Relaxed structures: Ti4GaAlN2

One point defect at a time was put into Ti4GaAlN2: Ti vacancy (site 1 of 2); O interstitial. The perfect cell has 32 atoms. Its lattice was held, and the atoms relaxed.

Ti4GaAlN2 (P-6m2), relaxed in r2SCAN:
{"group": "P-6m2", "cell": {"a": 2.988, "c": 13.427}, "sites": [["Al", "1d", "1/3", "2/3", 0.5], ["Ga", "1a", 0, 0, 0], ["N", "2i", "2/3", "1/3", 0.2469], ["Ti", "2g", 0, 0, 0.3336], ["Ti", "2h", "1/3", "2/3", 0.1612]]}

A neutral Ti vacancy (site 1 of 2) in Ti4GaAlN2 (P-6m2), 32-atom cell, relaxed in r2SCAN:
{"group": "P3m1", "cell": {"a": 5.976, "c": 13.427}, "sites": [["Al", "1c", "2/3", "1/3", 0.4981], ["Al", "3d", 0.1637, 0.3273, 0.498], ["Ga", "1a", 0, 0, 0.0021], ["Ga", "3d", 0.0075, 0.5037, 0.0012], ["N", "1b", "1/3", "2/3", 0.2502], ["N", "1b", "1/3", "2/3", 0.7537], ["N", "3d", 0.3341, 0.167, 0.7531], ["N", "3d", 0.3469, 0.1735, 0.2437], ["Ti", "1a", 0, 0, 0.6672], ["Ti", "1c", "2/3", "1/3", 0.1564], ["Ti", "1c", "2/3", "1/3", 0.8407], ["Ti", "3d", 0.0003, 0.5002, 0.6668], ["Ti", "3d", 0.1635, 0.3271, 0.1669], ["Ti", "3d", 0.1667, 0.3335, 0.8391], ["Ti", "3d", 0.5024, 0.0048, 0.3307]]}

A neutral Ti vacancy (site 1 of 2) in Ti4GaAlN2 (P-6m2), 32-atom cell, relaxed in PBEsol:
{"group": "P3m1", "cell": {"a": 5.942, "c": 13.356}, "sites": [["Al", "1c", "2/3", "1/3", 0.4979], ["Al", "3d", 0.1637, 0.3273, 0.4978], ["Ga", "1a", 0, 0, 0.002], ["Ga", "3d", 0.0064, 0.5032, 0.0013], ["N", "1b", "1/3", "2/3", 0.25], ["N", "1b", "1/3", "2/3", 0.7534], ["N", "3d", 0.3341, 0.167, 0.7531], ["N", "3d", 0.345, 0.1725, 0.2445], ["Ti", "1a", 0, 0, 0.6677], ["Ti", "1c", "2/3", "1/3", 0.1571], ["Ti", "1c", "2/3", "1/3", 0.8402], ["Ti", "3d", 0.0001, 0.5001, 0.6673], ["Ti", "3d", 0.1639, 0.3278, 0.1671], ["Ti", "3d", 0.1667, 0.3335, 0.8386], ["Ti", "3d", 0.5025, 0.0049, 0.33]]}

A neutral O interstitial in Ti4GaAlN2 (P-6m2), 32-atom cell, relaxed in r2SCAN:
{"group": "P3m1", "cell": {"a": 5.976, "c": 13.427}, "sites": [["Al", "1a", 0, 0, 0.4745], ["Al", "3d", 0.5029, 0.0058, 0.4972], ["Ga", "1b", "1/3", "2/3", 0.0001], ["Ga", "3d", 0.3333, 0.1666, 0.0007], ["N", "1c", "2/3", "1/3", 0.2421], ["N", "1c", "2/3", "1/3", 0.7593], ["N", "3d", 0.167, 0.3341, 0.2441], ["N", "3d", 0.1674, 0.3348, 0.7572], ["O", "1a", 0, 0, 0.6015], ["Ti", "1a", 0, 0, 0.1591], ["Ti", "1a", 0, 0, 0.8427], ["Ti", "1b", "1/3", "2/3", 0.332], ["Ti", "1b", "1/3", "2/3", 0.6698], ["Ti", "3d", 0.0012, 0.5006, 0.1585], ["Ti", "3d", 0.3371, 0.1686, 0.6713], ["Ti", "3d", 0.3377, 0.1689, 0.3294], ["Ti", "3d", 0.5002, 0.0004, 0.842]]}

A neutral O interstitial in Ti4GaAlN2 (P-6m2), 32-atom cell, relaxed in PBEsol:
{"group": "P3m1", "cell": {"a": 5.942, "c": 13.356}, "sites": [["Al", "1a", 0, 0, 0.473], ["Al", "3d", 0.5024, 0.0048, 0.4974], ["Ga", "1b", "1/3", "2/3", 0.0002], ["Ga", "3d", 0.3334, 0.1667, 0.0007], ["N", "1c", "2/3", "1/3", 0.2419], ["N", "1c", "2/3", "1/3", 0.7595], ["N", "3d", 0.167, 0.334, 0.244], ["N", "3d", 0.1676, 0.3351, 0.7576], ["O", "1a", 0, 0, 0.601], ["Ti", "1a", 0, 0, 0.1593], ["Ti", "1a", 0, 0, 0.8425], ["Ti", "1b", "1/3", "2/3", 0.3312], ["Ti", "1b", "1/3", "2/3", 0.6708], ["Ti", "3d", 0.0013, 0.5007, 0.1587], ["Ti", "3d", 0.3356, 0.1678, 0.6723], ["Ti", "3d", 0.3379, 0.169, 0.3285], ["Ti", "3d", 0.5002, 0.0004, 0.8417]]}
